Relaxed structures from a DFT study of CH3CH(CH3)NC(CH3)N adsorbed on Al/Ni-terminated NiAl(110)

They can include metastable forms and reference structures, such as a clean host or a free molecule. Learned potentials proposed many of the starting structures, and made any amorphous part.

A slab (Al32C5H10N2Ni32), relaxed in rev-vdW-DF2 with the first 32 atoms held:
81
Lattice="9.9787 0 0 -3.3262 9.408 0 0 0 25" pbc="T T F"
Ni 0 0 6
Al 2.495 0 6
Ni 4.989 0 6
Al 7.484 0 6
Al -0.832 2.352 6
Ni 1.663 2.352 6
Al 4.158 2.352 6
Ni 6.652 2.352 6
Ni -1.663 4.704 6
Al 0.832 4.704 6
Ni 3.326 4.704 6
Al 5.821 4.704 6
Al -2.495 7.056 6
Ni 0 7.056 6
Al 2.495 7.056 6
Ni 4.989 7.056 6
Al 0.832 1.176 8.037
Ni 3.326 1.176 8.037
Al 5.821 1.176 8.037
Ni 8.316 1.176 8.037
Ni 0 3.528 8.037
Al 2.495 3.528 8.037
Ni 4.989 3.528 8.037
Al 7.484 3.528 8.037
Al -0.832 5.88 8.037
Ni 1.663 5.88 8.037
Al 4.158 5.88 8.037
Ni 6.653 5.88 8.037
Ni -1.663 8.232 8.037
Al 0.832 8.232 8.037
Ni 3.326 8.232 8.037
Al 5.821 8.232 8.037
Al 2.49 0.004 10.05
Al 7.495 0.011 10.037
Ni 1.672 2.339 10.028
Al -0.828 2.351 10.048
Al 4.158 2.359 10.039
Ni 6.654 2.362 10.013
Al 0.827 4.693 10.041
Al 5.822 4.703 10.047
Ni 8.308 4.701 10.011
Al 7.474 7.052 10.04
Ni -3.308 9.406 10.023
Ni 3.342 4.733 10.075
Ni 4.949 7.02 10.104
Ni 0.016 7.08 10.077
Al 2.491 7.064 10.057
Ni 1.644 9.392 10.067
Ni 3.328 1.206 11.97
Ni 8.324 1.201 11.978
Ni -0.018 3.513 11.975
Ni 4.999 3.534 11.965
Ni 1.668 5.802 11.967
Ni 6.633 5.872 11.97
Ni -1.686 8.22 11.967
Ni 3.385 8.332 11.971
Al 5.829 1.225 12.12
Al 2.485 3.51 12.136
Al -0.862 5.859 12.115
Al 5.83 8.253 12.119
Al 0.832 1.175 12.164
Al 7.484 3.536 12.156
Al 0.73 8.311 12.246
Al 4.193 5.809 12.449
N 2.025 7.333 13.178
N 3.722 6.276 14.324
C 2.744 7.182 14.313
H 5.221 4.048 14.812
H 6.458 6.336 14.788
H 1.766 8.868 15.187
H 5.683 7.761 15.518
C 2.373 8.013 15.511
C 4.457 5.948 15.555
C 5.806 6.671 15.611
H 3.656 3.921 15.651
C 4.63 4.432 15.66
H 3.255 8.379 16.054
H 1.767 7.412 16.209
H 3.849 6.275 16.415
H 5.157 4.173 16.591
H 6.316 6.457 16.563

A slab (Al32C5H10N2Ni32), relaxed in rev-vdW-DF2 with the first 32 atoms held:
81
Lattice="9.9787 0 0 -3.3262 9.408 0 0 0 25" pbc="T T F"
Ni 0 0 6
Al 2.495 0 6
Ni 4.989 0 6
Al 7.484 0 6
Al -0.832 2.352 6
Ni 1.663 2.352 6
Al 4.158 2.352 6
Ni 6.652 2.352 6
Ni -1.663 4.704 6
Al 0.832 4.704 6
Ni 3.326 4.704 6
Al 5.821 4.704 6
Al -2.495 7.056 6
Ni 0 7.056 6
Al 2.495 7.056 6
Ni 4.989 7.056 6
Al 0.832 1.176 8.037
Ni 3.326 1.176 8.037
Al 5.821 1.176 8.037
Ni 8.316 1.176 8.037
Ni 0 3.528 8.037
Al 2.495 3.528 8.037
Ni 4.989 3.528 8.037
Al 7.484 3.528 8.037
Al -0.832 5.88 8.037
Ni 1.663 5.88 8.037
Al 4.158 5.88 8.037
Ni 6.653 5.88 8.037
Ni -1.663 8.232 8.037
Al 0.832 8.232 8.037
Ni 3.326 8.232 8.037
Al 5.821 8.232 8.037
Al 7.485 -0.001 10.047
Al 9.141 2.349 10.039
Ni -1.648 4.7 10.028
Al 5.83 4.713 10.041
Ni 0.008 7.04 10.024
Al -2.492 7.054 10.048
Al 2.495 7.067 10.041
Ni 4.989 7.065 10.011
Al -0.837 9.395 10.038
Ni 6.643 9.404 10.013
Ni 5.01 0.05 10.102
Ni 6.63 2.327 10.075
Ni 1.672 2.376 10.068
Al 4.149 2.353 10.055
Al 0.826 4.708 10.05
Ni 3.308 4.682 10.077
Ni 3.257 1.092 11.97
Ni 8.313 1.165 11.965
Ni -0.028 3.517 11.97
Ni 5.062 3.547 11.964
Ni 1.667 5.907 11.968
Ni 6.661 5.903 11.975
Ni -1.683 8.217 11.979
Ni 3.328 8.255 11.971
Al 0.789 1.153 12.12
Al 7.497 3.544 12.134
Al 4.167 5.916 12.114
Al 0.816 8.219 12.122
Al 2.385 3.599 12.248
Al -0.831 5.881 12.164
Al 5.814 8.231 12.157
Al 5.899 1.168 12.453
N 3.738 2.705 13.181
N 5.309 1.471 14.329
C 4.132 2.094 14.321
H 7.92 0.827 14.807
H 2.859 8.293 14.806
H 2.224 2.466 15.209
C 3.237 2.188 15.528
C 5.878 0.903 15.562
H 7.51 2.349 15.631
H 1.264 8.542 15.553
C 2.332 8.798 15.632
C 7.362 1.26 15.653
H 3.195 1.246 16.091
H 3.606 2.976 16.206
H 5.368 1.371 16.421
H 7.79 0.864 16.586
H 2.717 8.398 16.582

A slab (Al32C5H10N2Ni32), relaxed in rev-vdW-DF2 with the first 32 atoms held:
81
Lattice="9.9787 0 0 -3.3262 9.408 0 0 0 25" pbc="T T F"
Ni 0 0 6
Al 2.495 0 6
Ni 4.989 0 6
Al 7.484 0 6
Al -0.832 2.352 6
Ni 1.663 2.352 6
Al 4.158 2.352 6
Ni 6.652 2.352 6
Ni -1.663 4.704 6
Al 0.832 4.704 6
Ni 3.326 4.704 6
Al 5.821 4.704 6
Al -2.495 7.056 6
Ni 0 7.056 6
Al 2.495 7.056 6
Ni 4.989 7.056 6
Al 0.832 1.176 8.037
Ni 3.326 1.176 8.037
Al 5.821 1.176 8.037
Ni 8.316 1.176 8.037
Ni 0 3.528 8.037
Al 2.495 3.528 8.037
Ni 4.989 3.528 8.037
Al 7.484 3.528 8.037
Al -0.832 5.88 8.037
Ni 1.663 5.88 8.037
Al 4.158 5.88 8.037
Ni 6.653 5.88 8.037
Ni -1.663 8.232 8.037
Al 0.832 8.232 8.037
Ni 3.326 8.232 8.037
Al 5.821 8.232 8.037
Al 7.492 0.008 10.041
Al -0.829 2.35 10.048
Ni 1.671 2.336 10.023
Al 4.158 2.363 10.041
Ni 6.653 2.361 10.011
Al 0.826 4.691 10.038
Al 5.823 4.703 10.047
Ni 8.307 4.699 10.013
Al 7.478 7.053 10.038
Ni -3.311 9.404 10.028
Al 2.489 0.004 10.05
Ni 3.347 4.754 10.103
Ni 4.967 7.031 10.075
Ni 0.009 7.08 10.067
Al 2.486 7.057 10.055
Ni 1.645 9.386 10.077
Ni 3.33 1.203 11.967
Ni 8.324 1.198 11.975
Ni -0.019 3.513 11.979
Ni 4.992 3.55 11.971
Ni 1.594 5.797 11.97
Ni 6.651 5.869 11.965
Ni -1.691 8.22 11.97
Ni 3.399 8.248 11.964
Al 5.831 1.211 12.114
Al 2.479 3.514 12.121
Al -0.873 5.857 12.12
Al 5.834 8.247 12.134
Al 0.833 1.177 12.164
Al 7.477 3.526 12.157
Al 0.722 8.303 12.249
Al 4.238 5.871 12.453
N 2.075 7.41 13.183
N 3.643 6.168 14.328
C 2.464 6.79 14.32
H 4.528 3.58 14.793
H 6.252 5.528 14.815
H 0.557 7.169 15.206
H 2.925 3.818 15.527
C 1.564 6.869 15.523
C 3.991 4.077 15.617
C 4.206 5.592 15.56
H 5.832 7.043 15.65
C 5.689 5.952 15.662
H 1.505 5.912 16.061
H 1.941 7.632 16.224
H 3.69 6.051 16.419
H 4.37 3.673 16.569
H 6.113 5.55 16.594

A slab (Al32C5H10N2Ni32), relaxed in rev-vdW-DF2 with the first 32 atoms held:
81
Lattice="9.9787 0 0 -3.3262 9.408 0 0 0 25" pbc="T T F"
Ni 0 0 6
Al 2.495 0 6
Ni 4.989 0 6
Al 7.484 0 6
Al -0.832 2.352 6
Ni 1.663 2.352 6
Al 4.158 2.352 6
Ni 6.652 2.352 6
Ni -1.663 4.704 6
Al 0.832 4.704 6
Ni 3.326 4.704 6
Al 5.821 4.704 6
Al -2.495 7.056 6
Ni 0 7.056 6
Al 2.495 7.056 6
Ni 4.989 7.056 6
Al 0.832 1.176 8.037
Ni 3.326 1.176 8.037
Al 5.821 1.176 8.037
Ni 8.316 1.176 8.037
Ni 0 3.528 8.037
Al 2.495 3.528 8.037
Ni 4.989 3.528 8.037
Al 7.484 3.528 8.037
Al -0.832 5.88 8.037
Ni 1.663 5.88 8.037
Al 4.158 5.88 8.037
Ni 6.653 5.88 8.037
Ni -1.663 8.232 8.037
Al 0.832 8.232 8.037
Ni 3.326 8.232 8.037
Al 5.821 8.232 8.037
Al 2.493 0.001 10.046
Ni 4.975 0.002 10.011
Al 4.152 2.355 10.041
Al 0.847 4.722 10.027
Ni 3.349 4.703 10.024
Al 5.82 4.705 10.047
Ni 4.998 7.036 10.025
Ni -0.006 7.069 10.011
Al 2.494 7.057 10.045
Al 7.48 7.059 10.041
Al 4.147 9.388 10.028
Ni 0.013 0.035 10.088
Ni 1.632 2.327 10.092
Ni 6.666 2.373 10.074
Al 9.142 2.355 10.087
Ni 8.3 4.684 10.073
Ni 8.207 1.032 11.985
Ni 3.317 1.178 11.96
Ni 4.979 3.526 11.975
Ni 0.097 3.685 11.982
Ni 1.673 5.914 11.976
Ni 6.651 5.89 11.975
Ni -1.667 8.239 11.96
Ni 3.299 8.213 11.976
Al 5.763 1.154 12.135
Al 2.519 3.553 12.135
Al -0.829 5.944 12.135
Al 5.807 8.2 12.138
Al 7.405 3.585 12.243
Al 4.156 5.881 12.165
Al 0.817 8.243 12.162
Al 0.86 1.149 12.332
N 8.764 2.62 13.11
N 0.419 1.479 14.225
C -0.646 2.26 14.296
H 1.983 0.327 14.823
C 1.212 0.932 15.337
H 2.547 2.644 15.434
C 8.685 2.785 15.543
H -1.341 3.884 15.476
H 7.646 2.42 15.579
H 6.583 8.604 15.592
C 1.962 2.013 16.121
C -2.911 9.371 16.215
H -0.781 2.502 16.465
H 1.291 2.664 16.698
H 9.617 0.466 16.807
H 2.661 1.539 16.826
H -2.231 8.863 16.914

A slab (Al32C5H10N2Ni32), relaxed in rev-vdW-DF2 with the first 32 atoms held:
81
Lattice="9.9787 0 0 -3.3262 9.408 0 0 0 25" pbc="T T F"
Ni 0 0 6
Al 2.495 0 6
Ni 4.989 0 6
Al 7.484 0 6
Al -0.832 2.352 6
Ni 1.663 2.352 6
Al 4.158 2.352 6
Ni 6.652 2.352 6
Ni -1.663 4.704 6
Al 0.832 4.704 6
Ni 3.326 4.704 6
Al 5.821 4.704 6
Al -2.495 7.056 6
Ni 0 7.056 6
Al 2.495 7.056 6
Ni 4.989 7.056 6
Al 0.832 1.176 8.037
Ni 3.326 1.176 8.037
Al 5.821 1.176 8.037
Ni 8.316 1.176 8.037
Ni 0 3.528 8.037
Al 2.495 3.528 8.037
Ni 4.989 3.528 8.037
Al 7.484 3.528 8.037
Al -0.832 5.88 8.037
Ni 1.663 5.88 8.037
Al 4.158 5.88 8.037
Ni 6.653 5.88 8.037
Ni -1.663 8.232 8.037
Al 0.832 8.232 8.037
Ni 3.326 8.232 8.037
Al 5.821 8.232 8.037
Al 7.482 0.001 10.046
Ni 9.964 0.001 10.011
Al 9.142 2.354 10.041
Ni -1.642 4.702 10.025
Al 0.83 4.705 10.047
Al 5.836 4.721 10.028
Ni 0.008 7.035 10.024
Al 2.49 7.06 10.041
Ni 4.983 7.069 10.011
Al 7.483 7.056 10.044
Al -0.843 9.388 10.027
Ni 5.002 0.038 10.092
Ni 6.623 2.328 10.089
Ni 1.676 2.373 10.073
Al 4.153 2.355 10.087
Ni 3.311 4.684 10.074
Ni 3.209 1.032 11.982
Ni 8.307 1.178 11.961
Ni -0.011 3.526 11.975
Ni 5.088 3.679 11.985
Ni 1.662 5.89 11.975
Ni 6.661 5.912 11.976
Ni -1.692 8.212 11.976
Ni 3.32 8.241 11.96
Al 0.771 1.153 12.135
Al 7.508 3.551 12.139
Al 4.159 5.943 12.135
Al 0.816 8.201 12.134
Al 2.415 3.584 12.243
Al -0.834 5.881 12.165
Al 5.805 8.242 12.162
Al 5.854 1.157 12.334
N 3.777 2.625 13.11
N 5.391 1.459 14.226
C 4.305 2.209 14.296
H 6.977 0.338 14.826
C 6.161 0.88 15.339
H 1.629 8.483 15.44
H 2.548 2.32 15.487
C 3.597 2.653 15.543
H 7.407 2.641 15.59
H 3.584 3.755 15.564
C 2.045 9.237 16.125
C 6.83 1.944 16.215
H 4.045 2.281 16.468
H 4.543 0.262 16.703
H 6.107 2.527 16.803
H 2.716 8.723 16.83
H 7.524 1.459 16.918
